Relaxed surfaces of Nb29S4Se6 (C2/m)

Miller indices refer to the conventional cell with roughly a = 31.6 Å, b = 3.4 Å, c = 14.3 Å, beta = 102.9°. A slab's termination, or an adsorbate's site, needn't be the most stable one. Unless it was free, the lattice is the bulk crystal's, which may come from another functional.

A (001) slab (29 Nb, 4 S and 6 Se atoms), relaxed in r2SCAN:
39
Lattice="3.3628 0 0 1.6814 15.6895 0 0 0 28.5883" pbc="T T F"
Se 3.363 12.335 7.364
Nb 1.681 10.557 8.327
Se 3.363 15.661 8.368
Nb 1.681 13.71 9.018
S 3.363 8.951 9.274
Se 1.681 3.222 9.463
Nb 3.363 1.24 10.034
Nb 3.363 11.481 10.169
S 1.681 6.284 10.931
Nb 3.363 14.662 11.042
Nb 3.363 4.364 11.196
Nb 1.681 9.264 11.23
Nb 1.681 2.17 12.135
Nb 1.681 12.577 12.159
Nb 3.363 7.297 12.504
Nb 3.363 0.05 13.068
Nb 3.363 10.432 13.278
Nb 1.681 5.216 13.418
Nb 3.363 13.539 14.123
Nb 3.363 3.108 14.294
Nb 1.681 8.367 14.465
Nb 1.681 1.001 15.171
Nb 1.681 11.475 15.31
Nb 3.363 6.167 15.52
Nb 1.681 14.609 16.084
Nb 3.363 9.329 16.429
Nb 1.681 4.047 16.453
Nb 3.363 1.853 17.392
Nb 3.363 12.642 17.358
Nb 1.681 7.245 17.546
S 3.363 15.623 17.657
Nb 1.681 10.426 18.419
Nb 3.363 4.977 18.554
Se 1.681 2.995 19.125
S 1.681 12.956 19.315
Nb 3.363 8.197 19.57
Se 1.681 6.245 20.22
Nb 3.363 11.35 20.262
Se 1.681 9.571 21.225

A (71-1) slab (116 Nb, 16 S and 24 Se atoms), relaxed in r2SCAN:
156
Lattice="14.6759 0 0 -6.02 18.6667 0 0 0 25.556" pbc="T T F"
Se -0.215 15.171 7.18
Nb 0.173 9.701 7.74
Nb 0.194 12.551 7.715
Se 6.138 18.01 7.724
Nb 12.159 2.331 7.917
Nb 12.353 5.251 7.939
S 3.472 0.436 8.046
Se 7.589 2.034 8.147
S 4.589 4.416 8.145
Nb -2.363 7.787 8.129
Nb -2.166 10.787 8.207
Nb -2.152 13.725 8.231
Nb 9.95 0.822 8.283
Nb 9.753 3.608 8.322
Nb -2.01 16.694 8.332
Nb 9.715 6.288 8.531
Se 4.236 9.112 8.602
S 7.91 10.827 8.608
Nb 9.75 9.095 8.697
Nb 10.078 12.009 8.7
Nb 6.991 4.482 8.929
Nb -4.538 14.919 8.865
Nb 4.83 6.643 8.968
Nb -4.496 17.774 8.958
Nb 1.709 1.893 9.063
S 7.328 6.931 9.254
Nb 7.609 16.115 9.31
Nb 2.127 10.499 9.4
Nb 7.541 13.187 9.39
Nb 2.383 4.693 9.531
Nb 2.139 7.579 9.464
Se 2.009 13.181 9.465
Se 5.374 14.631 9.5
Nb 13.835 0.292 9.587
Nb -0.741 3.184 9.737
Nb -0.439 5.933 9.835
Nb -0.127 14.655 10.039
Nb -0.448 8.764 10.073
Nb -0.349 11.67 10.121
Nb 5.184 17.169 10.154
Se -0.333 17.31 10.22
Nb 11.282 1.441 10.352
Nb 11.411 4.238 10.412
Nb 11.504 7.009 10.518
Se 2.928 18.446 10.495
Nb -3.076 9.844 10.593
Nb 3.506 0.086 10.71
Nb 8.56 2.396 10.725
Nb -2.852 12.788 10.73
Nb -2.72 15.749 10.758
S 3.029 2.583 11.026
Nb 8.746 5.276 10.951
S 3.736 6.054 11.036
Nb 8.8 8.112 11.073
Nb 9.011 10.98 11.072
Se 6.33 3.716 11.293
Nb 9.273 13.93 11.25
Nb 4.063 8.553 11.361
Nb -5.27 16.823 11.441
Nb 6.141 6.366 11.499
Se 3.801 11.147 11.506
Nb 0.894 1.007 11.612
S 7.079 12.441 11.722
Nb 1 3.819 11.795
Nb 1.424 6.666 11.934
S 6.523 8.841 11.96
Nb 1.464 9.599 11.952
Nb 6.639 14.915 11.996
Nb 1.608 12.533 12.085
Nb 6.849 17.848 12.115
Nb 12.992 2.072 12.306
Se 1.335 15.149 12.252
Nb -1.498 4.991 12.391
Nb -1.291 7.799 12.507
Nb -1.135 10.723 12.58
Nb -0.986 13.614 12.648
Se 4.503 16.274 12.615
Nb -0.832 16.555 12.723
Nb 10.259 0.24 12.833
Se 4.923 0.521 12.941
Nb 10.412 3.18 12.908
Nb 10.562 6.072 12.976
Nb 10.717 8.996 13.049
Nb -3.751 11.804 13.165
Nb -3.566 14.723 13.249
Se 8.092 1.646 13.304
Nb -3.442 17.614 13.441
Nb 7.818 4.262 13.471
Nb 2.788 1.88 13.559
Nb 7.963 7.196 13.604
S 2.903 7.954 13.596
Nb 8.002 10.129 13.622
S 2.348 4.354 13.834
Nb 8.426 12.976 13.761
Nb 8.532 15.788 13.944
Se 5.625 5.648 14.05
Nb 3.285 10.429 14.057
Nb -5.999 18.639 14.115
Nb 5.364 8.242 14.195
Nb 0.154 2.865 14.306
Se 3.097 13.079 14.263
Nb 0.415 5.814 14.484
Nb 0.626 8.683 14.483
S 5.691 10.741 14.52
S 6.397 14.212 14.53
Nb 0.68 11.518 14.605
Nb 12.146 1.046 14.798
Nb 12.278 4.007 14.826
Nb 0.866 14.399 14.831
Nb 5.921 16.709 14.846
Nb -2.173 6.951 14.963
Nb -2.077 9.786 15.038
Nb -1.984 12.557 15.144
Se 0.478 17.015 15.061
Nb -1.855 15.354 15.204
Se 3.739 18.151 15.336
Nb 9.776 5.125 15.435
Nb -1.777 18.292 15.402
Nb 9.554 2.14 15.517
Nb 9.875 8.031 15.483
Nb 9.865 10.862 15.721
Nb 10.168 13.61 15.819
Nb 7.044 12.102 16.025
Nb -4.408 16.502 15.969
Se 4.052 2.164 16.056
Se 7.417 3.614 16.09
Nb 7.287 9.216 16.092
Nb 1.818 0.68 16.246
Nb 1.886 3.608 16.166
Nb 7.299 6.295 16.155
S 2.098 9.864 16.302
Nb 7.718 14.902 16.493
Nb 4.596 10.152 16.588
Nb 2.436 12.313 16.627
Nb 7.903 17.687 16.598
Nb 13.965 1.876 16.691
Nb -0.651 4.786 16.856
S 1.516 5.967 16.948
Nb -0.323 7.7 16.859
Se 5.19 7.683 16.954
Nb -0.289 10.507 17.025
Nb 11.437 0.101 17.223
Nb -0.327 13.187 17.234
Nb 11.578 3.07 17.325
Nb 11.592 6.008 17.349
Nb -0.523 15.973 17.273
Nb -2.886 9.008 17.427
S 4.837 12.379 17.411
Se 1.837 14.761 17.409
S 5.954 16.359 17.51
Nb -2.926 11.544 17.617
Nb -2.732 14.464 17.639
Nb 9.232 4.244 17.841
Nb 9.254 7.094 17.816
Se -2.731 17.451 17.832
Se 9.641 1.624 18.376

A (201) slab (58 Nb, 8 S and 12 Se atoms), relaxed in r2SCAN:
78
Lattice="3.3628 0 0 1.6814 23.4046 0 0 0 33.3956" pbc="T T F"
S 1.681 22.158 7.4
Se 1.681 18.774 8.004
Nb 1.681 0.528 8.128
Nb 3.363 5.442 8.393
Nb 3.363 20.718 8.685
Nb 3.363 2.499 9.131
Se 1.681 15.506 9.123
Nb 1.681 7.42 9.264
Nb 3.363 17.512 9.672
Nb 1.681 22.762 10
Nb 1.681 4.426 10.287
Se 1.681 12.256 10.296
S 3.363 9.035 10.376
Nb 3.363 14.285 10.823
Nb 1.681 19.512 10.773
Nb 1.681 1.29 11.211
Nb 3.363 6.5 11.29
Nb 1.681 16.299 11.844
Nb 3.363 11.063 11.984
Nb 3.363 21.495 11.953
Nb 3.363 3.312 12.29
Nb 1.681 8.656 12.267
Nb 3.363 18.332 12.818
Nb 1.681 13.197 13.012
Nb 3.363 0.092 13.164
Nb 1.681 5.436 13.385
S 1.681 10.663 13.844
Nb 1.681 20.309 13.929
Se 3.363 7.446 13.964
Nb 3.363 15.235 13.983
Nb 1.681 2.169 14.31
Se 3.363 4.137 14.975
Nb 1.681 17.195 14.996
Nb 3.363 12.088 15.131
Nb 3.363 22.311 15.196
Se 3.363 0.826 15.898
Nb 3.363 19.197 15.928
Nb 1.681 14.291 16.175
S 1.681 20.92 16.58
S 3.363 9.691 16.816
Nb 3.363 16.32 17.22
Se 3.363 6.38 17.498
Nb 1.681 11.414 17.467
Nb 1.681 8.3 18.2
Nb 1.681 18.523 18.264
Se 3.363 3.07 18.421
Nb 3.363 13.417 18.399
Nb 1.681 5.038 19.086
Nb 1.681 15.376 19.413
Se 1.681 23.165 19.432
Nb 3.363 10.302 19.466
S 3.363 19.948 19.552
Nb 1.681 1.771 20.011
Nb 3.363 7.115 20.232
Nb 3.363 17.414 20.383
Nb 1.681 12.279 20.577
Nb 3.363 3.895 21.106
Nb 3.363 21.955 21.129
Nb 1.681 9.116 21.443
Nb 1.681 19.548 21.412
Nb 3.363 14.312 21.552
Nb 3.363 0.707 22.105
Nb 1.681 5.916 22.185
Nb 3.363 11.099 22.623
Nb 1.681 16.326 22.572
S 1.681 21.576 23.019
Nb 1.681 2.781 23.109
Se 3.363 18.356 23.1
Nb 3.363 7.849 23.396
Nb 1.681 13.099 23.723
Nb 3.363 23.191 24.132
Nb 3.363 4.707 24.265
Se 3.363 15.105 24.272
Nb 1.681 9.894 24.711
Nb 3.363 1.765 25.002
Nb 1.681 6.679 25.267
Se 3.363 11.838 25.392
S 3.363 8.453 25.996

A (100) slab (29 Nb, 4 S and 6 Se atoms), relaxed in r2SCAN with the first 25 atoms held:
39
Lattice="3.3628 0 0 0 14.2854 0 0 0 33.1823" pbc="T T F"
Nb 0 5.648 12.106
Nb 1.681 3.463 12.683
Nb 0 1.241 13.196
S 1.681 10.066 13.201
Nb 0 8.34 13.882
Se 1.681 13.616 14.054
Nb 1.681 6.179 14.476
Nb 0 4 14.989
Nb 1.681 1.778 15.551
Nb 1.681 9.243 16.112
Nb 0 13.742 16.113
S 0 11.177 16.17
Nb 0 6.87 16.723
Nb 1.681 4.631 17.251
S 1.681 0.325 17.804
Nb 0 2.258 17.862
Nb 1.681 12.045 17.861
Nb 0 9.723 18.423
Nb 1.681 7.502 18.985
Nb 0 5.322 19.498
Se 0 12.17 19.92
Nb 1.681 3.161 20.092
S 0 1.435 20.773
Nb 1.681 10.261 20.778
Nb 0 8.038 21.291
Nb 0 5.331 7.908
Se 1.681 3.221 8.139
Nb 0 7.614 9.358
Nb 1.681 5.334 9.922
Nb 0 2.978 10.252
Se 1.681 1.106 11.062
Nb 0 9.839 11.208
Nb 1.681 7.873 11.636
Nb 1.681 5.83 21.773
Nb 0 3.598 22.128
Se 0 10.398 22.836
Nb 0 6.356 23.849
Nb 1.681 8.505 23.804
Se 0 8.16 25.745

A (71-1) slab (116 Nb, 16 S and 24 Se atoms), relaxed in r2SCAN with the first 60 atoms held:
156
Lattice="14.6759 0 0 -6.02 18.6667 0 0 0 25.8058" pbc="T T F"
Nb -0.359 10.163 10.903
S 5.932 0.483 11.033
Nb -0.287 13.128 10.963
Nb 5.054 18.346 10.963
Nb 11.156 2.574 11.075
S -0.784 15.633 11.18
Nb 11.649 5.458 11.312
Se 2.672 16.798 11.359
Nb 8.429 0.772 11.548
Nb 11.724 8.307 11.453
Nb 6.391 2.92 11.572
Nb -2.938 11.18 11.56
Nb -2.924 14.052 11.667
Se 6.129 5.561 11.761
Nb -2.849 16.901 11.808
S 9.584 6.726 11.941
Nb 3.665 1.118 12.046
S 8.888 3.209 12.087
Nb 3.747 4.013 12.157
Nb 9.087 9.231 12.158
Nb 9.159 12.196 12.217
Nb 3.884 6.951 12.254
Nb 9.206 15.091 12.318
Se 3.615 9.602 12.435
Nb -5.338 18.041 12.406
Nb 0.969 2.244 12.593
Se 6.868 10.57 12.694
Nb 1.199 5.119 12.761
Nb 1.336 8.017 12.886
Nb 1.409 11.012 12.924
Nb 6.621 13.219 12.881
Nb 6.694 16.214 12.92
Nb 12.851 0.445 13.045
Se 1.162 13.661 13.112
Nb 13.081 3.32 13.213
Nb -1.308 6.19 13.4
Se 4.415 14.629 13.371
Nb -1.176 9.14 13.488
Nb 10.303 1.551 13.649
Nb -1.129 12.035 13.588
Nb -1.058 15 13.648
Nb 4.145 17.28 13.552
S 5.161 2.355 13.718
Nb 10.385 4.446 13.76
S -1.554 17.505 13.865
Se 7.921 0.003 14.045
Nb 10.879 7.329 13.997
Nb 10.953 10.179 14.138
Nb 7.658 2.644 14.234
Nb -3.708 13.051 14.246
Nb 5.621 4.792 14.257
Se 5.358 7.433 14.447
Nb -3.694 15.924 14.353
Nb 2.4 0.107 14.494
S 8.813 8.598 14.626
Nb 2.894 2.99 14.731
S 8.118 5.081 14.773
Nb 2.976 5.885 14.842
Nb 8.317 11.103 14.843
Nb 8.388 14.068 14.903
Se 2.248 9.644 7.354
Nb 2.457 1.47 7.739
Nb 2.64 4.181 7.762
Nb 2.617 6.972 7.86
Se 8.216 12.632 7.997
Nb 0.016 2.424 8.147
Se 3.773 15.165 8.077
Nb 8.607 18.326 8.115
S -0.23 13.508 8.228
S 0.772 17.498 8.227
Nb 0.189 5.327 8.295
Nb 0.291 8.171 8.343
Nb 5.915 13.766 8.363
Nb 0.389 11.123 8.472
Nb 6.01 16.591 8.465
Nb 12.036 0.625 8.572
Se 6.629 3.573 8.84
Nb 12.237 3.55 8.769
Nb 12.484 6.477 8.818
S 10.368 5.175 8.87
Nb 7.129 1.053 9.036
Nb -2.146 9.317 9.01
Nb 3.181 17.546 8.982
Nb -2.164 12.148 9.062
Nb -2.016 15 9.177
S 9.653 1.302 9.305
Nb 4.417 2.114 9.509
Nb 9.996 10.424 9.485
Nb -1.582 17.914 9.5
Nb 4.536 4.969 9.629
Nb 9.994 7.545 9.605
Se 4.376 7.622 9.674
Se 7.781 8.917 9.665
Nb 10.154 13.258 9.682
Nb -4.493 16.212 9.663
Nb 1.741 0.397 10.001
Nb 1.881 3.253 10.171
Nb 2.231 9.107 10.178
Nb 7.575 14.366 10.218
Nb 2.022 6.121 10.281
Nb 7.479 11.448 10.275
Se 1.96 11.774 10.417
Nb 7.656 17.248 10.45
Nb 13.804 1.451 10.565
Se 5.214 12.756 10.574
Nb -0.65 4.319 10.748
Nb 4.877 15.441 10.738
Nb -0.428 7.25 10.903
Nb 8.458 16.981 14.903
Nb 0.024 1.246 15.058
Nb 3.153 8.79 15.068
Nb 0.245 4.113 15.241
Se 2.815 11.475 15.232
Nb 0.374 6.983 15.355
Se 6.07 12.457 15.389
Nb 0.551 12.783 15.531
Nb 6.008 18.11 15.525
Nb 12.169 2.312 15.635
Nb 0.455 9.865 15.588
Nb 5.799 15.124 15.628
Nb 12.309 5.167 15.805
Nb -2.153 8.019 16.143
Nb -2.125 10.973 16.124
Se 0.249 15.314 16.141
Se 3.654 16.609 16.132
Nb 9.514 0.596 16.177
Nb -1.965 16.686 16.2
Nb 9.632 3.45 16.297
Nb 9.612 6.317 16.305
Nb -1.966 13.807 16.321
S 4.397 4.262 16.501
Nb 10.046 9.231 16.628
Nb 10.194 12.083 16.744
Nb 6.92 4.511 16.77
Nb 4.849 6.685 16.824
Nb -4.5 14.914 16.796
S 3.682 0.389 16.936
Nb 1.813 2.014 17.037
Se 7.421 1.991 16.966
Nb -4.454 17.754 16.988
Nb 2.014 4.94 17.234
Nb 2.02 7.64 17.341
Nb 7.641 13.108 17.334
Nb 2.115 10.465 17.443
Nb 13.861 0.238 17.511
Nb 7.738 16.06 17.462
S 7.258 6.732 17.579
S 8.26 10.723 17.578
Nb -0.642 3.14 17.659
Nb -0.577 5.905 17.691
Se 4.257 9.066 17.728
Se -0.186 11.598 17.809
Nb 5.412 17.259 17.946
Nb 11.41 1.383 18.044
Nb 11.592 4.094 18.067
Se 5.782 14.587 18.452

A (51-2) slab (116 Nb, 16 S and 24 Se atoms), relaxed in r2SCAN:
156
Lattice="15.7894 0 0 -6.6697 16.5031 0 0 0 26.1996" pbc="T T F"
S 10.166 9.998 7.46
Nb 12.223 8.632 7.717
Nb 14.313 0.961 7.805
Se 9.58 2.914 7.785
S 6.343 4.838 7.821
Se 1.511 9.982 7.812
Nb -1.114 10.508 7.99
Nb 11.851 1.645 8.07
Nb 0.881 3.039 8.201
Nb -3.645 11.366 8.206
Nb 1.161 12.579 8.268
Se 0.594 15.138 8.259
Nb 14.144 3.671 8.419
Se 7.174 13.419 8.481
Nb 9.465 12.115 8.602
Nb -1.349 13.331 8.567
Nb 11.537 4.434 8.701
Nb 3.934 4.725 8.761
Nb 1 5.495 8.78
Nb 8.551 4.948 9.013
Nb -3.921 14.14 8.993
Nb 6.212 6.847 9.118
Se 5.377 9.274 9.109
Nb -1.792 6.344 9.163
Nb 3.418 7.386 9.249
Nb 9.236 14.945 9.269
Nb -1.574 16.186 9.342
Nb 11.12 7.001 9.475
Nb 2.445 0.424 9.592
S 4.423 2.119 9.636
Nb 0.702 8.114 9.568
Nb 6.48 15.702 9.574
Se 10.692 0.137 9.896
S 8.594 7.267 9.898
Nb -2.127 9 9.944
Nb 3.103 10.233 9.99
Nb -0.204 1.24 10.083
Nb 10.85 9.766 10.079
Nb 0.381 11.042 10.255
Nb 12.882 1.971 10.438
Nb 2.306 3.198 10.443
Se 2.622 12.806 10.384
Nb 10.085 2.622 10.634
S 8.655 10.899 10.595
Nb -2.297 11.809 10.665
S 4.842 5.697 10.765
Nb -0.388 4.02 10.876
Nb -5.024 12.589 10.932
Nb 0.264 13.982 10.864
Se 7.649 3.589 10.973
Nb 12.667 4.705 11.186
Nb 7.929 13.248 11.189
Nb -2.503 14.671 11.328
Nb 9.887 5.409 11.436
Nb 2.384 5.915 11.365
Nb -0.486 6.698 11.625
Nb 4.845 8.114 11.635
Se -0.288 16.495 11.583
Nb 7.117 6.112 11.687
Se 5.54 14.225 11.702
Nb -5.243 15.373 11.709
Nb 12.483 7.458 11.892
Nb 4.01 1.106 12.023
Nb 2.082 8.757 11.968
Nb 9.57 8.206 12.143
Nb 7.745 16.02 12.052
Nb -0.65 9.484 12.327
Se 4.322 10.589 12.348
Nb 11.611 0.186 12.442
Nb 1.177 1.589 12.475
Nb -3.457 10.229 12.638
S 7.097 8.401 12.744
Nb 1.887 11.592 12.72
Se 9.255 1.284 12.849
Nb 14.168 2.292 12.833
S 3.193 3.359 12.786
Nb 9.596 11.034 12.906
Nb -0.858 12.31 13.03
Nb 11.41 3.059 13.169
Nb 0.956 4.335 13.294
S 7.359 12.009 13.413
Nb -3.616 13.077 13.367
Se 1.297 14.085 13.351
Nb 8.665 3.777 13.479
S 3.455 6.968 13.456
Nb -1.781 5.14 13.562
Nb 9.375 13.78 13.725
Nb -1.059 15.183 13.757
Se 6.23 4.78 13.851
Nb 11.202 5.885 13.873
Nb 0.982 7.163 14.057
Nb -3.863 15.852 14.147
Nb 8.47 6.612 14.231
Nb 6.543 14.263 14.177
Nb -1.931 7.911 14.308
Se 5.013 1.144 14.498
Nb 3.436 9.257 14.513
Nb -6.664 16.499 14.491
Nb 5.707 7.255 14.564
Nb 11.038 8.671 14.575
Se 4.17 15.377 14.616
Nb 8.168 9.454 14.834
Nb 0.665 9.96 14.764
Nb 13.055 0.698 14.872
Nb 2.623 2.121 15.01
Nb -2.115 10.664 15.013
Se 2.903 11.78 15.227
Nb 10.288 1.386 15.336
Nb -0.213 2.78 15.267
Nb 10.94 11.349 15.323
S 5.711 9.672 15.434
Nb 12.849 3.56 15.534
S 1.897 4.47 15.604
Nb 0.467 12.747 15.566
Se 7.93 2.563 15.815
Nb 8.246 12.171 15.756
Nb -2.33 13.398 15.762
Nb 10.171 4.327 15.944
Nb -0.298 5.603 16.12
Nb -5.033 14.129 16.117
Nb 7.449 5.136 16.21
Nb 12.679 6.369 16.255
S 1.958 8.102 16.302
Se -0.14 15.231 16.303
Nb 9.85 7.255 16.632
S 6.13 13.25 16.563
Nb 8.107 14.945 16.608
Nb -2.598 16.17 16.625
Nb -0.568 8.368 16.725
Nb 1.316 0.424 16.93
Nb 5.457 15.686 16.858
Nb 7.134 7.983 16.951
Nb -3.445 9.025 17.036
Se 5.176 6.095 17.09
Nb 4.34 8.522 17.082
Nb 14.473 1.229 17.206
Nb 2.001 10.421 17.187
Nb 9.552 9.874 17.419
Nb 6.618 10.644 17.439
Nb -0.985 10.935 17.499
Nb 11.901 2.037 17.633
Nb 1.087 3.254 17.598
Se 3.378 1.95 17.719
Nb -3.592 11.698 17.78
Se 9.958 0.231 17.94
Nb 9.391 2.79 17.931
Nb -1.592 4.003 17.994
Nb 9.671 12.33 17.999
Nb -1.299 13.724 18.13
Nb 11.666 4.861 18.209
Se 9.041 5.387 18.388
S 4.209 10.53 18.379
Se 0.972 12.455 18.415
Nb -3.761 14.408 18.394
Nb -1.67 6.737 18.482
S 0.387 5.371 18.74

A (710) slab (116 Nb, 16 S and 24 Se atoms), relaxed in r2SCAN:
156
Lattice="14.2854 0 0 -3.4139 19.314 0 0 0 25.1776" pbc="T T F"
Se -1.463 16.272 7.041
Se 6.604 2.77 7.135
S 3.693 5.398 7.442
S 8.564 11.377 7.612
Nb 6.249 5.188 7.673
Nb 8.405 13.923 7.838
Nb -0.004 14.267 7.833
Nb 8.663 16.724 7.794
Nb -0.303 11.33 7.935
Se 2.07 12.363 7.89
Nb 12.717 0.344 7.976
Nb 13.325 3.23 7.957
Nb -0.615 5.736 8.016
Nb -0.168 8.533 8.031
Se 4.899 17.874 8.207
Nb 8.704 3.992 8.404
Nb 8.154 1.174 8.5
Nb 10.683 12.299 8.485
Nb 9.268 6.573 8.594
Nb 10.933 15.176 8.58
Nb -2.899 18.093 8.628
Nb 2.117 7.019 8.737
Nb 9.806 9.451 8.671
Nb 1.766 4.347 8.761
Nb 2.274 9.853 8.796
Nb 1.151 1.605 8.9
S -0.627 19.057 9.15
Se 4.417 8.347 9.274
Se 6.253 13.446 9.271
Nb 6.495 16.087 9.275
Nb 10.854 2.467 9.401
Nb 7.064 18.989 9.359
Nb 11.378 5.196 9.546
Nb 11.951 7.882 9.58
Nb -0.722 16.599 9.622
Nb 4.55 5.732 9.809
S 7.142 5.783 9.806
Nb 12.394 10.676 9.793
Nb -1.348 13.598 9.809
Nb 6.305 3.32 9.875
S 3.752 3.332 10.049
Se 6.114 0.676 10.109
Se 1.164 14.863 10.1
Nb 8.046 11.702 10.2
S 8.009 9.145 10.3
Nb 8.704 14.6 10.281
Nb 9.197 17.477 10.311
Nb 13.215 1.057 10.425
Nb 0.964 12.216 10.401
Nb -0.549 3.839 10.529
Nb -0.018 6.556 10.574
Nb 0.454 9.332 10.571
Nb 4.608 18.323 10.923
Nb 8.596 1.85 11.008
Nb 9.025 4.647 11.128
Se 4.469 15.68 11.06
Nb 9.712 7.413 11.198
Nb 10.263 10.252 11.242
Se 2.914 10.631 11.282
Nb 10.865 13.128 11.305
Nb -2.819 16.028 11.263
Nb -2.164 18.869 11.276
Nb 1.84 2.391 11.449
Nb 2.312 5.192 11.484
Nb 2.891 8.012 11.501
Nb 6.31 14.016 11.932
Nb 6.887 16.902 11.923
Nb 10.868 0.421 12.03
Se 6.175 11.392 12.077
S -0.559 17.146 12.12
Nb 11.414 3.247 12.158
Nb 11.998 6.012 12.245
Nb 12.564 8.834 12.327
Nb -1.154 11.701 12.34
S 7.076 3.601 12.354
Nb 4.587 3.744 12.433
Se 4.757 6.383 12.395
Nb -0.505 14.657 12.365
Nb 6.284 1.226 12.745
S 3.795 1.368 12.824
Nb 7.962 9.627 12.813
Nb 8.612 12.583 12.837
Se 2.7 17.901 12.783
Nb 9.179 15.449 12.85
Nb 9.745 18.272 12.933
Nb 13.743 1.722 13.02
Nb 0.003 4.549 13.147
S 8.017 7.137 13.057
Se 1.283 12.892 13.1
Nb 1.148 10.268 13.246
Nb 0.57 7.382 13.255
Nb 9.031 2.579 13.729
Nb 4.566 16.272 13.677
Nb 5.146 19.091 13.694
Nb 9.622 5.414 13.902
Nb 10.277 8.255 13.915
Nb 10.878 11.156 13.873
Se 4.544 13.652 13.895
Nb 11.48 14.032 13.936
Nb 1.846 0.322 14.05
Nb -2.255 16.871 13.979
Se 2.988 8.604 14.118
Nb 2.276 3.12 14.17
Nb 2.85 5.96 14.254
Nb 11.42 1.131 14.648
Nb 7.004 14.952 14.607
Nb 7.475 17.727 14.604
Nb 11.942 3.912 14.753
Nb 6.494 12.068 14.777
Nb 12.546 6.806 14.866
Nb -1.246 9.684 14.896
S -0.551 15.139 14.877
Nb -0.589 12.581 14.978
S 7.12 1.637 15.128
Se 4.757 4.293 15.068
Se 6.293 9.421 15.078
Nb 4.567 1.65 15.303
Nb 8.805 10.686 15.368
Nb 9.349 13.608 15.385
S 0.315 18.501 15.372
Nb 2.908 18.552 15.368
Nb 8.179 7.684 15.556
Nb 9.792 16.401 15.598
Nb 10.365 19.088 15.632
Nb 0.018 2.503 15.777
Nb 0.393 5.295 15.819
Nb 0.963 8.197 15.903
Se 1.205 10.837 15.906
Se 3.04 15.937 15.904
S 8.084 5.227 16.028
Nb 9.72 3.365 16.278
Nb 9.105 0.623 16.416
Nb 5.184 14.43 16.381
Nb 5.34 17.265 16.44
Nb 10.356 6.19 16.55
Nb -2.348 14.833 16.506
Nb 10.81 9.107 16.598
Nb -1.81 17.711 16.583
Nb 2.718 3.795 16.678
Nb 11.06 11.985 16.693
Nb 2.168 0.978 16.774
Se 2.558 6.409 16.971
Nb 7.626 15.751 17.146
Nb 11.832 1.739 17.22
Nb 12.44 4.626 17.202
Nb 7.761 12.953 17.242
Nb 8.072 18.547 17.161
Nb 7.461 10.016 17.344
Nb -0.947 10.36 17.34
Se 5.387 11.92 17.287
Nb -1.206 7.56 17.384
Nb 1.208 19.095 17.504
S -1.107 12.907 17.566
S 3.765 18.885 17.736
Se 4.268 2.199 18.043
Se 8.92 8.012 18.136

A (201) slab (58 Nb, 8 S and 12 Se atoms), relaxed in r2SCAN with the first 51 atoms held:
78
Lattice="3.3628 0 0 1.6814 23.4046 0 0 0 35.0584" pbc="T T F"
Nb 3.363 11.118 11.918
Nb 1.681 16.392 11.946
Nb 3.363 21.606 12.024
Nb 3.363 3.416 12.103
Nb 1.681 8.69 12.13
Nb 3.363 18.422 12.939
Nb 1.681 13.241 13.012
Nb 3.363 0.206 13.153
Nb 1.681 5.433 13.168
Se 3.363 7.438 13.769
S 1.681 10.668 13.765
Nb 3.363 15.289 14.041
Nb 1.681 20.415 14.029
Nb 1.681 2.179 14.252
Se 3.363 4.167 14.813
Nb 3.363 12.092 15.074
Nb 1.681 17.273 15.079
Nb 3.363 22.396 15.273
Se 3.363 0.935 15.908
Nb 3.363 19.295 16.044
Nb 1.681 14.286 16.165
S 3.363 9.565 16.737
S 1.681 21.046 16.659
Nb 3.363 16.325 17.231
Nb 1.681 11.316 17.351
Se 3.363 6.272 17.488
Nb 1.681 8.215 18.122
Nb 3.363 13.338 18.316
Nb 1.681 18.519 18.321
Se 3.363 3.039 18.582
Nb 1.681 5.028 19.144
Nb 3.363 10.196 19.367
Nb 1.681 15.322 19.355
S 3.363 19.943 19.631
Se 1.681 23.173 19.626
Nb 1.681 1.774 20.227
Nb 3.363 7.001 20.243
Nb 3.363 17.37 20.383
Nb 1.681 12.19 20.456
Nb 3.363 3.791 21.293
Nb 3.363 21.921 21.265
Nb 1.681 9.005 21.371
Nb 3.363 14.219 21.45
Nb 1.681 19.493 21.477
Nb 1.681 5.82 22.286
Nb 3.363 0.64 22.359
Nb 3.363 11.009 22.5
Nb 1.681 16.236 22.515
Se 3.363 18.242 23.116
S 1.681 21.471 23.112
Nb 3.363 7.813 23.376
S 1.681 22.263 7.419
Nb 1.681 0.645 8.143
Se 1.681 18.894 8.109
Nb 3.363 20.849 8.744
Nb 3.363 2.623 9.066
Se 1.681 15.627 9.221
Nb 3.363 17.636 9.789
Nb 1.681 22.855 10.025
Nb 1.681 4.499 10.065
Se 1.681 12.352 10.266
S 3.363 9 10.35
Nb 3.363 14.361 10.878
Nb 1.681 19.617 10.875
Nb 1.681 1.416 11.142
Nb 3.363 6.476 11.072
Nb 1.681 2.66 23.314
Nb 1.681 12.989 23.607
Se 3.363 14.987 24.183
Nb 3.363 4.634 24.334
Nb 3.363 23.063 24.318
Nb 1.681 9.755 24.616
Se 3.363 11.74 25.264
Nb 3.363 1.568 25.395
Nb 1.681 6.564 25.514
S 3.363 8.423 26.002
Nb 1.681 3.523 26.427
Nb 3.363 5.32 27.31
